Relaxed point defects in CaY2O4 (Pnma)

Each is one defect in a periodic cell, named by the atoms that it adds and removes. Nearby atoms may have rearranged, and its site needn't be the most stable one. Unless it was free, the lattice is the bulk crystal's, which may come from another functional.

One Ca vacancy (Ca11O48Y24, charge -2), loosely relaxed in r2SCAN:
83
Lattice="9.7755 0 0 0 10.1101 0 0 0 11.7188" pbc="T T T"
O 6.201 0.841 0.206
O 6.201 4.222 0.217
O 6.202 7.573 0.217
O 9.033 0.841 0.897
O 9.038 4.23 1.002
O 9.037 7.564 1.001
Y 4.156 0.842 1.289
Y 0.822 2.515 1.294
Y 4.177 4.211 1.341
Y 0.855 5.897 1.312
Y 4.177 7.583 1.34
Y 0.821 9.278 1.294
Ca 7.293 2.514 1.698
Ca 7.27 5.896 1.695
Ca 7.293 9.276 1.702
O 2.129 0.842 2.183
O 2.125 4.195 2.19
O 2.126 7.599 2.19
O 4.924 2.51 2.465
O 4.935 5.898 2.48
O 4.923 9.283 2.465
O 0.017 2.483 3.366
O 0.115 5.898 3.385
O 0.015 9.309 3.366
O 7.024 4.212 3.636
O 7.023 7.583 3.638
O 6.997 0.842 3.652
Ca 2.379 2.508 4.146
Ca 2.429 5.896 4.141
Ca 2.379 9.283 4.143
Y 5.707 2.533 4.54
Y 9.081 4.208 4.489
Y 9.08 7.585 4.492
Y 5.705 9.263 4.539
Y 8.987 0.842 4.618
Y 5.746 5.897 4.563
O 4.141 4.231 4.824
O 4.142 7.563 4.826
O 4.157 0.843 4.905
O 1.274 0.842 5.633
O 1.379 4.22 5.664
O 1.377 7.574 5.663
O 8.516 2.64 5.994
O 8.433 5.894 5.999
O 8.518 9.156 5.997
O 5.553 2.657 6.766
O 5.562 5.894 6.801
O 5.554 9.139 6.766
Y 4.002 4.225 7.121
Y 4.005 7.565 7.124
Y 4.275 0.843 7.221
Y 0.715 2.514 7.186
Y 0.653 5.898 7.186
Y 0.72 9.281 7.185
Ca 7.363 4.021 7.556
Ca 7.365 7.802 7.568
O 2.786 2.525 7.991
O 2.789 9.269 7.991
O 2.7 5.897 8.072
O 9.735 4.197 8.34
O 9.737 7.599 8.34
O 0.363 0.841 8.516
O 4.823 4.211 9.234
O 4.827 7.585 9.234
O 4.741 0.842 9.343
O 7.657 5.895 9.609
O 7.661 2.604 9.672
O 7.66 9.187 9.667
Ca 2.381 0.844 9.874
Ca 2.481 4.213 9.997
Ca 2.481 7.583 9.996
Y 8.894 0.843 10.298
Y 5.589 2.532 10.385
Y 8.957 4.225 10.434
Y 5.597 5.897 10.361
Y 8.958 7.565 10.434
Y 5.588 9.264 10.388
O 0.749 2.58 10.773
O 0.77 5.897 10.762
O 0.747 9.213 10.774
O 3.549 2.563 11.543
O 3.548 5.898 11.535
O 3.549 9.231 11.541

One Y vacancy (Ca12O48Y23, charge -3), loosely relaxed in r2SCAN:
83
Lattice="9.7755 0 0 0 10.1101 0 0 0 11.7188" pbc="T T T"
O 6.261 4.246 0.197
O 6.261 7.552 0.198
O 6.219 0.843 0.257
O 9.063 0.844 0.916
O 9.022 4.242 1.015
O 9.022 7.556 1.015
Y 0.828 2.525 1.298
Y 4.174 4.221 1.324
Y 0.821 5.899 1.317
Y 4.174 7.576 1.325
Y 0.828 9.273 1.299
Y 4.166 0.844 1.36
Ca 7.275 5.898 1.728
Ca 7.318 2.525 1.761
Ca 7.317 9.269 1.763
O 2.106 0.844 2.179
O 2.127 4.204 2.18
O 2.127 7.594 2.18
O 5.019 2.563 2.385
O 5.018 9.235 2.385
O 4.925 5.898 2.486
O 9.747 2.502 3.353
O 0.081 5.899 3.403
O 9.747 9.296 3.353
O 6.993 0.845 3.694
O 7.01 4.225 3.675
O 7.01 7.572 3.677
Ca 2.361 2.472 4.194
Ca 2.413 5.898 4.165
Ca 2.361 9.324 4.194
Y 5.622 2.513 4.536
Y 9.06 4.205 4.529
Y 9.061 7.593 4.529
Y 5.622 9.287 4.535
O 4.104 0.844 4.572
Y 8.999 0.844 4.617
Y 5.714 5.898 4.585
O 4.103 4.212 4.85
O 4.105 7.586 4.85
O 1.254 0.843 5.626
O 1.336 4.217 5.653
O 1.336 7.58 5.653
O 8.528 2.58 6.046
O 8.444 5.899 6.034
O 8.528 9.218 6.047
O 5.768 2.745 6.73
O 5.768 9.051 6.73
O 5.608 5.899 6.824
Y 0.732 2.54 7.207
Y 4.076 4.127 7.187
Y 0.743 5.9 7.21
Y 4.073 7.67 7.188
Y 0.732 9.257 7.208
Ca 7.386 4.206 7.539
Ca 7.386 7.59 7.542
Ca 6.634 0.843 7.662
O 2.774 5.898 8.063
O 2.655 2.781 8.206
O 2.656 9.018 8.206
O 9.695 4.234 8.337
O 9.694 7.563 8.337
O 0.434 0.844 8.508
O 5.012 0.843 9.24
O 4.918 4.188 9.246
O 4.919 7.61 9.246
Ca 2.693 0.843 9.484
O 7.663 2.499 9.55
O 7.63 5.898 9.542
O 7.663 9.3 9.549
Ca 2.451 4.193 10.006
Ca 2.451 7.605 10.005
Y 9.048 0.844 10.34
Y 8.905 4.22 10.431
Y 5.588 5.899 10.36
Y 8.904 7.578 10.431
Y 5.621 2.526 10.451
Y 5.621 9.271 10.452
O 0.683 2.642 10.805
O 0.694 5.9 10.773
O 0.683 9.155 10.806
O 3.587 2.555 11.543
O 3.562 5.899 11.531
O 3.586 9.242 11.543

One Y vacancy (Ca12O48Y23, charge -2, atomic moments summing to 0.8 μB), relaxed in r2SCAN:
83
Lattice="9.7755 0 0 0 10.1101 0 0 0 11.7188" pbc="T T T"
O 6.243 4.218 0.241
O 6.244 7.58 0.24
O 6.207 0.844 0.267
O 9.046 0.844 0.919
O 9.023 4.236 1.003
O 9.023 7.562 1.003
Y 4.126 0.844 1.276
Y 0.817 2.525 1.293
Y 4.176 4.212 1.349
Y 0.822 5.9 1.314
Y 0.817 9.273 1.293
Y 4.176 7.586 1.35
Ca 7.305 2.512 1.739
Ca 7.285 5.899 1.739
Ca 7.306 9.287 1.739
O 2.104 0.844 2.186
O 2.122 4.203 2.192
O 2.122 7.595 2.192
O 4.917 2.498 2.48
O 4.923 5.899 2.494
O 4.916 9.3 2.48
O 9.755 2.519 3.354
O 0.067 5.899 3.393
O 9.753 9.279 3.353
O 6.997 0.844 3.709
O 7.007 4.223 3.672
O 7.007 7.574 3.671
Ca 2.347 2.543 4.136
Ca 2.347 9.254 4.136
Ca 2.416 5.898 4.155
Y 9.067 4.215 4.532
Y 9.066 7.583 4.533
O 4.092 0.843 4.61
Y 9.033 0.843 4.595
Y 5.733 2.578 4.56
Y 5.699 5.899 4.594
Y 5.733 9.218 4.559
O 4.126 4.208 4.857
O 4.125 7.589 4.857
O 1.311 0.844 5.592
O 1.338 4.219 5.628
O 1.338 7.579 5.628
O 8.501 2.565 6.032
O 8.441 5.898 6.033
O 8.5 9.233 6.033
O 5.753 2.722 6.731
O 5.751 9.075 6.73
O 5.618 5.898 6.817
Y 0.737 2.546 7.197
Y 4.073 4.127 7.199
Y 0.747 5.899 7.206
Y 4.072 7.669 7.198
Y 0.736 9.252 7.197
Ca 7.379 4.216 7.565
Ca 7.377 7.578 7.566
Ca 6.694 0.843 7.667
O 2.77 5.899 8.066
O 2.65 2.786 8.195
O 2.649 9.01 8.195
O 9.691 4.235 8.323
O 9.691 7.563 8.323
O 0.404 0.844 8.477
O 5.015 0.844 9.25
O 4.935 4.207 9.25
O 4.939 7.59 9.247
Ca 2.69 0.844 9.467
O 7.668 2.498 9.536
O 7.668 9.301 9.537
O 7.628 5.899 9.563
Ca 2.453 4.201 10.009
Ca 2.451 7.598 10.011
Y 9.057 0.844 10.332
Y 5.622 2.529 10.431
Y 8.921 4.219 10.42
Y 5.589 5.899 10.398
Y 8.921 7.58 10.421
Y 5.623 9.269 10.431
O 0.692 2.631 10.797
O 0.707 5.899 10.768
O 0.693 9.167 10.797
O 3.584 2.568 11.534
O 3.584 9.229 11.534
O 3.558 5.899 11.56

One interstitial O atom (Ca12O49Y24, charge -2), loosely relaxed in r2SCAN:
85
Lattice="9.7755 0 0 0 10.1101 0 0 0 11.7188" pbc="T T T"
O 6.278 0.858 0.176
O 6.279 4.196 0.175
O 6.141 7.584 0.206
O 1.905 7.584 0.343
O 9.033 0.873 0.969
O 9.034 4.181 0.969
O 8.933 7.584 0.976
Y 4.2 0.839 1.328
Y 0.827 2.527 1.291
Y 4.201 4.215 1.329
Y 0.858 5.949 1.285
Y 3.945 7.582 1.284
Y 0.858 9.218 1.286
Ca 7.313 2.525 1.691
Ca 7.284 5.931 1.711
Ca 7.279 9.228 1.711
O 2.145 0.846 2.167
O 2.145 4.209 2.166
O 4.982 2.527 2.46
O 4.881 5.933 2.465
O 4.88 9.231 2.464
O 2.195 7.58 2.733
O 0.058 2.527 3.393
O 9.751 5.881 3.355
O 9.756 9.283 3.357
O 7.01 0.829 3.67
O 7.011 4.227 3.667
O 7.024 7.582 3.676
Ca 2.388 2.526 4.133
Ca 2.414 5.911 4.179
Ca 2.414 9.248 4.18
Y 9.055 0.838 4.524
Y 5.74 2.53 4.542
Y 9.054 4.216 4.524
Y 5.705 5.909 4.533
Y 9.094 7.582 4.514
Y 5.703 9.255 4.532
O 4.162 0.858 4.881
O 4.161 4.198 4.881
O 4.195 7.581 4.953
O 1.323 0.857 5.673
O 1.321 4.197 5.674
O 1.319 7.582 5.726
O 8.393 2.527 6.026
O 8.439 5.906 6.053
O 8.439 9.259 6.053
O 5.608 2.526 6.795
O 5.616 5.891 6.811
O 5.617 9.274 6.81
Y 4.053 0.846 7.155
Y 0.678 2.527 7.194
Y 4.054 4.206 7.156
Y 0.689 5.887 7.212
Y 4.054 7.583 7.179
Y 0.689 9.279 7.211
Ca 7.327 0.852 7.595
Ca 7.326 4.208 7.592
Ca 7.367 7.585 7.6
O 2.744 2.526 8.047
O 2.758 5.868 8.027
O 2.757 9.296 8.028
O 9.641 0.862 8.286
O 9.642 4.193 8.286
O 9.762 7.583 8.346
O 4.963 0.846 9.157
O 4.964 4.209 9.158
O 4.868 7.583 9.227
O 7.608 2.529 9.478
O 7.659 5.943 9.524
O 7.662 9.219 9.526
Ca 2.468 0.849 10.026
Ca 2.47 4.21 10.025
Ca 2.465 7.586 9.998
Y 8.899 0.854 10.418
Y 5.59 2.527 10.368
Y 8.901 4.204 10.419
Y 5.615 5.901 10.393
Y 9.028 7.579 10.416
Y 5.616 9.266 10.391
O 0.676 5.733 10.641
O 0.673 9.431 10.639
O 0.721 2.528 10.724
O 3.659 5.697 11.442
O 3.658 9.469 11.439
O 3.562 2.528 11.499

One interstitial O atom (Ca12O49Y24, charge -1, atomic moments summing to 0.9 μB), loosely relaxed in r2SCAN:
85
Lattice="9.7755 0 0 0 10.1101 0 0 0 11.7188" pbc="T T T"
O 6.267 0.852 0.169
O 6.266 4.201 0.169
O 6.177 7.584 0.178
O 1.955 7.585 0.569
O 9.028 0.87 0.965
O 9.03 4.185 0.966
O 8.936 7.583 0.988
Y 4.191 0.841 1.307
Y 0.829 2.526 1.292
Y 4.192 4.214 1.309
Y 0.789 5.894 1.311
Y 4.102 7.582 1.271
Y 0.788 9.274 1.312
Ca 7.299 2.525 1.69
Ca 7.267 5.917 1.704
Ca 7.264 9.243 1.707
O 2.137 0.841 2.168
O 2.136 4.214 2.167
O 4.962 2.527 2.446
O 4.922 5.92 2.443
O 4.92 9.245 2.443
O 2.22 7.58 2.633
O 0.049 2.527 3.391
O 0.007 5.888 3.388
O 0.01 9.276 3.389
O 7.009 0.835 3.671
O 7.01 4.221 3.668
O 7.012 7.582 3.681
Ca 2.386 2.526 4.13
Ca 2.401 5.872 4.192
Ca 2.401 9.288 4.194
Y 9.047 0.842 4.535
Y 5.72 2.53 4.527
Y 9.046 4.211 4.536
Y 5.702 5.903 4.535
Y 9.066 7.583 4.533
Y 5.703 9.261 4.535
O 4.144 0.847 4.863
O 4.142 4.209 4.864
O 4.163 7.582 4.915
O 1.327 0.852 5.668
O 1.327 4.203 5.668
O 1.326 7.581 5.702
O 8.415 2.526 6.043
O 8.431 5.904 6.06
O 8.431 9.262 6.061
O 5.601 2.526 6.78
O 5.603 5.901 6.806
O 5.605 9.264 6.805
Y 4.046 0.844 7.144
Y 4.047 4.207 7.144
Y 0.693 2.528 7.195
Y 0.692 5.891 7.215
Y 4.031 7.583 7.174
Y 0.692 9.274 7.214
Ca 7.33 0.851 7.589
Ca 7.33 4.208 7.585
Ca 7.358 7.585 7.577
O 2.75 2.526 8.045
O 2.752 5.872 8.04
O 2.75 9.292 8.043
O 9.684 0.858 8.309
O 9.681 4.197 8.308
O 9.739 7.582 8.339
O 4.95 0.857 9.151
O 4.95 4.199 9.153
O 4.848 7.583 9.224
O 7.628 2.528 9.489
O 7.659 5.918 9.504
O 7.661 9.245 9.505
Ca 2.481 0.845 10.005
Ca 2.482 4.214 10.003
Ca 2.474 7.586 10.067
Y 8.92 0.849 10.407
Y 5.602 2.527 10.367
Y 8.92 4.207 10.408
Y 5.614 5.892 10.357
Y 8.966 7.58 10.408
Y 5.613 9.274 10.355
O 0.724 2.528 10.735
O 0.686 5.815 10.689
O 0.684 9.349 10.687
O 3.659 5.736 11.425
O 3.659 9.429 11.423
O 3.56 2.529 11.49

One interstitial Ca atom (Ca13O48Y24, charge +2), loosely relaxed in r2SCAN:
85
Lattice="9.7755 0 0 0 10.1101 0 0 0 11.7188" pbc="T T T"
O 6.127 1.06 0.012
O 6.261 4.221 0.067
Ca 7.076 9.291 0.346
O 8.867 0.738 1.074
O 8.962 4.214 1.105
O 8.843 7.691 1.071
Y 4.216 0.845 1.217
Y 4.143 4.215 1.216
Y 4.213 7.587 1.206
Y 0.86 9.269 1.311
Y 0.743 2.522 1.444
Y 0.746 5.904 1.441
Ca 7.203 2.57 1.584
Ca 7.209 5.864 1.569
O 2.142 0.821 2.1
O 2.11 4.216 2.144
O 2.141 7.606 2.088
O 5.409 9.264 2.145
O 4.983 2.527 2.348
O 5.008 5.908 2.323
Ca 7.852 9.255 2.686
O 0.141 2.479 3.583
O 0.138 5.942 3.58
O 0.079 9.263 3.59
O 7.057 4.207 3.719
O 7.103 0.802 4.034
O 7.104 7.612 4.045
Ca 2.435 2.547 4.148
Ca 2.424 5.856 4.163
Ca 2.323 9.263 4.18
Y 5.705 2.532 4.449
Y 5.697 5.88 4.437
Y 5.553 9.263 4.502
Y 9.084 4.208 4.622
O 4.071 0.816 4.703
O 4.067 7.6 4.695
O 4.106 4.207 4.754
Y 9.168 0.887 4.866
Y 9.173 7.532 4.871
O 1.425 4.211 5.798
O 1.505 0.818 5.876
O 1.507 7.594 5.878
O 8.538 2.566 6.242
O 8.539 5.847 6.242
O 8.613 9.264 6.352
O 5.54 2.504 6.624
O 5.54 5.903 6.611
O 5.522 9.26 6.703
Y 3.942 0.875 7.028
Y 3.931 7.532 7.018
Y 4.018 4.209 7.068
Y 0.775 2.568 7.339
Y 0.771 5.849 7.347
Y 0.832 9.263 7.403
Ca 7.155 0.883 7.544
Ca 7.149 7.496 7.515
Ca 7.24 4.193 7.602
O 2.842 2.539 8.144
O 2.839 5.874 8.145
O 2.962 9.255 8.282
O 0.342 0.86 8.605
O 0.328 7.56 8.606
O 0.332 4.206 8.658
O 5.175 7.446 8.832
O 5.163 0.949 8.863
O 5.205 4.205 8.896
O 7.725 2.544 9.432
O 7.721 5.877 9.433
O 7.554 9.288 9.758
Y 5.213 9.239 9.86
Ca 2.324 0.904 10.019
Ca 2.339 4.202 10.002
Ca 2.296 7.509 10.024
Y 5.584 2.557 10.225
Y 5.577 5.852 10.221
Y 8.946 0.909 10.396
Y 8.921 7.529 10.392
Y 8.884 4.215 10.497
O 0.674 9.264 10.862
O 0.654 2.52 10.954
O 0.638 5.916 10.952
O 3.58 2.541 11.398
O 3.572 5.881 11.394
O 3.578 9.274 11.392
O 6.096 7.432 11.659

One interstitial Y atom (Ca12O48Y25, charge +3), loosely relaxed in r2SCAN:
85
Lattice="9.7755 0 0 0 10.1101 0 0 0 11.7188" pbc="T T T"
O 3.687 5.732 0.043
O 3.686 9.434 0.041
O 6.197 0.847 0.339
O 6.198 4.208 0.338
O 6.201 7.583 0.346
O 9.143 0.809 0.762
O 9.144 4.247 0.762
O 9.104 7.582 0.875
Y 0.883 2.527 1.239
Y 0.83 5.825 1.373
Y 0.828 9.341 1.373
Y 4.193 0.882 1.526
Y 4.194 4.173 1.526
Ca 7.482 5.821 1.699
Ca 7.481 9.345 1.7
Ca 7.402 2.527 1.751
O 2.27 7.583 1.846
Y 4.669 7.582 1.973
O 2.05 0.868 2.307
O 2.05 4.185 2.306
O 4.599 2.527 2.832
O 4.573 5.754 2.927
O 4.574 9.41 2.926
O 9.409 2.528 3.051
O 9.429 5.881 3.138
O 9.428 9.284 3.138
O 6.774 7.582 3.422
O 6.931 0.856 3.585
O 6.931 4.199 3.584
Ca 2.547 2.527 4.141
Ca 2.636 5.809 4.262
Y 8.917 7.582 4.333
Ca 2.638 9.354 4.264
Y 8.996 0.897 4.385
Y 8.996 4.158 4.385
Y 5.767 2.528 4.682
Y 5.849 5.84 4.73
Y 5.849 9.324 4.731
O 4.269 7.582 5.039
O 4.246 0.843 5.136
O 4.246 4.212 5.136
O 1.141 7.582 5.358
O 1.23 0.899 5.486
O 1.23 4.155 5.485
O 8.25 5.911 5.848
O 8.251 9.254 5.847
O 8.343 2.528 5.935
Y 0.589 5.841 6.838
Y 0.589 9.323 6.838
O 5.681 2.527 7.001
Y 0.704 2.528 7.114
O 5.713 5.918 7.064
O 5.714 9.246 7.064
Y 4.236 7.583 7.224
Y 4.083 0.856 7.307
Y 4.082 4.197 7.307
Ca 7.353 0.878 7.575
Ca 7.354 4.178 7.574
O 2.675 5.937 7.637
Ca 7.454 7.583 7.556
O 2.675 9.228 7.637
O 2.72 2.527 8.047
O 9.675 7.582 8.119
O 9.647 0.791 8.154
O 9.647 4.264 8.155
Ca 1.896 7.583 8.947
O 4.782 0.83 9.417
O 4.782 4.225 9.417
O 7.678 2.527 9.608
O 4.307 7.583 9.647
O 7.661 5.925 9.657
O 7.66 9.24 9.657
Ca 2.574 0.901 10.153
Ca 2.574 4.155 10.152
Y 9.037 0.845 10.282
Y 9.035 4.209 10.282
Y 8.946 7.583 10.428
Y 5.631 2.528 10.524
Y 5.602 5.885 10.529
Y 5.603 9.28 10.528
O 0.815 2.527 10.63
O 1.015 6.065 10.671
O 1.014 9.101 10.671
Y 2.758 7.583 11.375
O 3.518 2.528 11.672

O in place of one Ca atom (Ca11O49Y24, charge -2), loosely relaxed in r2SCAN:
84
Lattice="9.7755 0 0 0 10.1101 0 0 0 11.7188" pbc="T T T"
O 6.189 0.818 0.237
O 6.19 7.562 0.245
O 6.182 4.216 0.258
O 9.033 0.84 0.898
O 9.055 4.228 1.025
O 9.045 7.55 0.997
Y 4.154 0.826 1.326
Y 0.819 2.503 1.316
Y 0.892 5.896 1.286
Y 0.81 9.269 1.314
Y 4.181 4.197 1.393
Y 4.174 7.579 1.355
Ca 7.275 2.516 1.718
Ca 7.268 5.899 1.7
Ca 7.288 9.28 1.737
O 2.122 0.832 2.201
O 2.114 4.184 2.22
O 2.126 7.607 2.205
O 4.918 2.49 2.499
O 4.861 5.9 2.543
O 4.879 9.267 2.508
O 0.156 5.946 3.347
O 0.03 2.452 3.408
O 9.768 9.333 3.379
O 7.029 4.246 3.543
O 6.988 0.781 3.634
O 7.02 7.569 3.625
Ca 2.476 5.916 4.122
Ca 2.372 2.489 4.173
Ca 2.387 9.286 4.151
Y 9.117 4.275 4.357
Y 9.078 7.589 4.486
Y 5.712 2.513 4.58
Y 5.781 5.876 4.589
Y 5.702 9.235 4.561
Y 8.956 0.824 4.651
O 4.156 0.816 4.934
O 4.135 4.218 4.865
O 4.151 7.542 4.862
O 7.89 2.814 5.586
O 1.273 0.845 5.659
O 1.289 4.145 5.664
O 1.378 7.562 5.669
O 8.445 5.883 5.928
O 8.502 9.103 5.999
O 8.371 1.916 6.68
O 5.468 2.61 6.821
O 5.568 5.87 6.828
O 5.543 9.114 6.795
Y 3.994 7.536 7.141
Y 4.012 4.217 7.156
Y 0.616 5.871 7.167
Y 0.699 9.262 7.19
Y 4.266 0.804 7.258
Y 0.791 2.485 7.259
Ca 7.309 3.901 7.649
Ca 7.355 7.795 7.587
O 2.77 9.229 8.018
O 2.793 2.525 8.087
O 2.675 5.864 8.069
O 9.654 4.169 8.301
O 9.71 7.571 8.333
O 0.389 0.804 8.556
O 4.854 4.198 9.259
O 4.814 7.56 9.261
O 4.735 0.819 9.381
O 7.646 2.594 9.748
O 7.655 5.88 9.663
O 7.655 9.174 9.67
Ca 2.392 0.806 9.934
Ca 2.509 4.19 10.035
Ca 2.476 7.571 9.991
Y 8.893 0.828 10.302
Y 5.569 2.508 10.433
Y 8.97 4.215 10.445
Y 5.594 5.884 10.397
Y 8.96 7.557 10.437
Y 5.585 9.244 10.412
O 0.772 5.881 10.745
O 0.757 2.578 10.786
O 0.748 9.194 10.796
O 3.539 2.55 11.58
O 3.522 5.877 11.571
O 3.54 9.227 11.556

O in place of one Ca atom (Ca11O49Y24, charge -4), loosely relaxed in r2SCAN:
84
Lattice="9.7755 0 0 0 10.1101 0 0 0 11.7188" pbc="T T T"
O 6.173 0.843 0.196
O 6.19 4.236 0.243
O 6.19 7.559 0.241
O 9.048 0.843 0.866
O 9.03 4.253 1.038
O 9.031 7.544 1.039
Y 4.151 0.844 1.31
Y 0.79 2.51 1.349
Y 0.861 5.898 1.332
Y 0.79 9.286 1.348
Y 4.165 4.205 1.373
Y 4.166 7.591 1.373
Ca 7.309 2.485 1.714
Ca 7.249 5.899 1.734
Ca 7.308 9.317 1.712
O 2.11 0.844 2.208
O 2.106 4.185 2.204
O 2.106 7.611 2.204
O 4.865 2.511 2.501
O 4.932 5.898 2.502
O 4.871 9.286 2.498
O 7.061 0.845 3.252
O 9.704 2.452 3.395
O 0.16 5.899 3.424
O 9.706 9.344 3.397
O 7.024 4.219 3.679
O 7.025 7.576 3.68
Ca 2.359 2.46 4.2
Ca 2.442 5.896 4.176
Ca 2.353 9.337 4.204
Y 9.095 4.206 4.501
Y 9.094 7.592 4.503
Y 5.725 2.489 4.558
Y 5.722 5.9 4.617
Y 5.725 9.303 4.561
Y 8.723 0.842 4.786
O 4.115 4.251 4.84
O 4.113 7.543 4.84
O 3.977 0.844 4.936
O 1.134 0.843 5.656
O 6.599 0.844 5.713
O 1.412 4.232 5.711
O 1.411 7.562 5.712
O 8.434 5.896 6.047
O 8.594 2.767 6.077
O 8.593 9.028 6.078
O 5.579 2.902 6.834
O 5.546 5.896 6.848
O 5.578 8.894 6.834
Y 4.818 0.841 7.134
Y 3.946 4.241 7.143
Y 3.948 7.557 7.143
Y 0.753 2.514 7.208
Y 0.652 5.896 7.223
Y 0.748 9.281 7.208
Ca 7.374 4.096 7.565
Ca 7.37 7.696 7.564
O 2.792 2.562 8.071
O 2.669 5.899 8.146
O 2.786 9.228 8.076
O 0.012 4.204 8.41
O 0.007 7.589 8.408
O 0.398 0.843 8.545
O 4.845 0.843 9.307
O 4.779 4.225 9.3
O 4.783 7.569 9.299
O 7.643 5.9 9.625
Ca 2.479 0.841 9.734
O 7.673 2.603 9.706
O 7.674 9.193 9.706
Ca 2.458 4.198 10.009
Ca 2.461 7.596 10.012
Y 8.937 0.843 10.315
Y 5.594 2.543 10.408
Y 5.571 5.897 10.392
Y 5.596 9.251 10.406
Y 8.952 4.227 10.469
Y 8.953 7.573 10.47
O 0.735 2.606 10.824
O 0.748 5.899 10.803
O 0.739 9.189 10.823
O 3.572 2.559 11.556
O 3.52 5.898 11.59
O 3.574 9.238 11.556

O in place of one Ca atom (Ca11O49Y24, charge -1, atomic moments summing to 0.9 μB), loosely relaxed in r2SCAN:
84
Lattice="9.7755 0 0 0 10.1101 0 0 0 11.7188" pbc="T T T"
O 6.187 0.818 0.248
O 6.177 4.221 0.272
O 6.191 7.56 0.252
O 9.035 0.836 0.901
O 9.058 4.227 1.016
O 9.057 7.547 0.98
Y 4.148 0.825 1.326
Y 0.826 2.499 1.293
Y 0.897 5.898 1.267
Y 0.826 9.265 1.288
Y 4.169 4.201 1.388
Y 4.175 7.577 1.365
Ca 7.288 2.507 1.719
Ca 7.283 5.898 1.7
Ca 7.3 9.268 1.719
O 2.115 0.83 2.212
O 2.101 4.19 2.228
O 2.126 7.598 2.212
O 4.889 2.496 2.507
O 4.872 5.893 2.547
O 4.88 9.27 2.522
O 0.123 5.945 3.335
O 9.763 9.297 3.35
O 0.004 2.464 3.381
O 7.027 4.206 3.606
O 7.024 7.567 3.624
O 6.994 0.83 3.665
Ca 2.383 2.488 4.148
Ca 2.481 5.911 4.109
Ca 2.423 9.272 4.147
Y 9.125 4.28 4.349
Y 9.074 7.58 4.496
Y 9.015 0.788 4.572
Y 5.676 2.523 4.561
Y 5.784 5.883 4.591
Y 5.724 9.244 4.574
O 4.153 0.825 4.937
O 4.128 4.224 4.875
O 4.159 7.547 4.876
O 1.252 0.859 5.645
O 1.278 4.14 5.646
O 8.005 2.763 5.74
O 1.352 7.556 5.66
O 8.421 5.865 5.931
O 8.477 9.134 5.984
O 8.333 1.83 6.715
O 5.506 2.629 6.807
O 5.587 5.877 6.843
O 5.549 9.123 6.804
Y 3.997 7.554 7.149
Y 4.02 4.223 7.157
Y 0.614 5.862 7.166
Y 0.703 9.258 7.187
Y 4.303 0.808 7.264
Y 0.833 2.485 7.252
Ca 7.333 7.76 7.61
Ca 7.243 4.06 7.72
O 2.772 9.246 8.007
O 2.796 2.532 8.087
O 2.676 5.86 8.063
O 9.619 4.14 8.261
O 9.697 7.566 8.314
O 0.357 0.815 8.527
O 4.884 4.201 9.248
O 4.814 7.56 9.266
O 4.726 0.828 9.395
O 7.637 5.875 9.607
O 7.638 2.604 9.748
O 7.649 9.167 9.68
Ca 2.397 0.805 9.955
Ca 2.514 4.194 10.035
Ca 2.478 7.569 9.995
Y 8.882 0.831 10.3
Y 8.975 4.21 10.436
Y 5.593 5.89 10.416
Y 8.961 7.553 10.425
Y 5.585 9.246 10.418
Y 5.575 2.512 10.45
O 0.768 5.873 10.726
O 0.757 2.582 10.77
O 0.747 9.196 10.771
O 3.531 2.552 11.577
O 3.515 5.878 11.57
O 3.53 9.228 11.563

O in place of one Ca atom (Ca11O49Y24, charge -3, atomic moments summing to 0.9 μB), loosely relaxed in r2SCAN:
84
Lattice="9.7755 0 0 0 10.1101 0 0 0 11.7188" pbc="T T T"
O 6.184 0.843 0.201
O 6.191 4.231 0.24
O 6.192 7.564 0.238
O 9.032 0.843 0.898
O 9.021 4.237 1.047
O 9.021 7.558 1.047
Y 4.148 0.844 1.306
Y 0.795 2.509 1.342
Y 0.795 9.285 1.342
Y 4.161 4.213 1.359
Y 0.846 5.897 1.353
Y 4.161 7.583 1.359
Ca 7.285 2.516 1.703
Ca 7.248 5.901 1.728
Ca 7.286 9.286 1.704
O 2.112 0.841 2.195
O 2.109 4.19 2.203
O 2.109 7.606 2.202
O 4.879 2.518 2.479
O 4.934 5.898 2.5
O 4.889 9.278 2.472
O 7.058 0.847 3.317
O 9.768 2.466 3.42
O 0.142 5.899 3.435
O 9.765 9.329 3.419
O 7.024 4.211 3.683
O 7.024 7.583 3.686
Ca 2.351 2.484 4.188
Ca 2.433 5.9 4.183
Ca 2.343 9.319 4.193
Y 5.669 2.533 4.548
Y 9.09 4.209 4.527
Y 9.089 7.586 4.529
Y 5.665 9.261 4.547
Y 5.737 5.897 4.607
Y 8.878 0.842 4.732
O 4.007 0.843 4.9
O 4.122 4.258 4.853
O 4.122 7.538 4.852
O 6.75 0.84 5.45
O 1.201 0.842 5.675
O 1.416 4.234 5.718
O 1.416 7.561 5.718
O 8.617 2.744 6.095
O 8.438 5.897 6.051
O 8.618 9.05 6.098
O 5.539 2.747 6.826
O 5.549 5.898 6.839
O 5.539 9.048 6.826
Y 3.975 4.233 7.147
Y 3.975 7.562 7.146
Y 4.405 0.842 7.214
Y 0.753 2.516 7.229
Y 0.655 5.897 7.227
Y 0.752 9.279 7.231
Ca 7.369 4.026 7.578
Ca 7.367 7.769 7.58
O 2.825 2.495 8.019
O 2.824 9.299 8.022
O 2.689 5.897 8.134
O 0.034 4.203 8.426
O 0.037 7.591 8.428
O 0.388 0.843 8.565
O 4.783 0.842 9.348
O 4.794 4.22 9.279
O 4.796 7.575 9.278
O 7.658 5.897 9.631
O 7.668 2.612 9.693
O 7.669 9.184 9.692
Ca 2.417 0.844 9.866
Ca 2.462 4.219 10.023
Ca 2.46 7.578 10.022
Y 8.908 0.843 10.328
Y 5.588 2.538 10.4
Y 5.588 5.898 10.381
Y 5.588 9.256 10.399
Y 8.958 4.229 10.475
Y 8.956 7.566 10.475
O 0.743 2.589 10.822
O 0.759 5.898 10.82
O 0.741 9.206 10.822
O 3.557 2.562 11.55
O 3.557 9.234 11.55
O 3.534 5.898 11.561
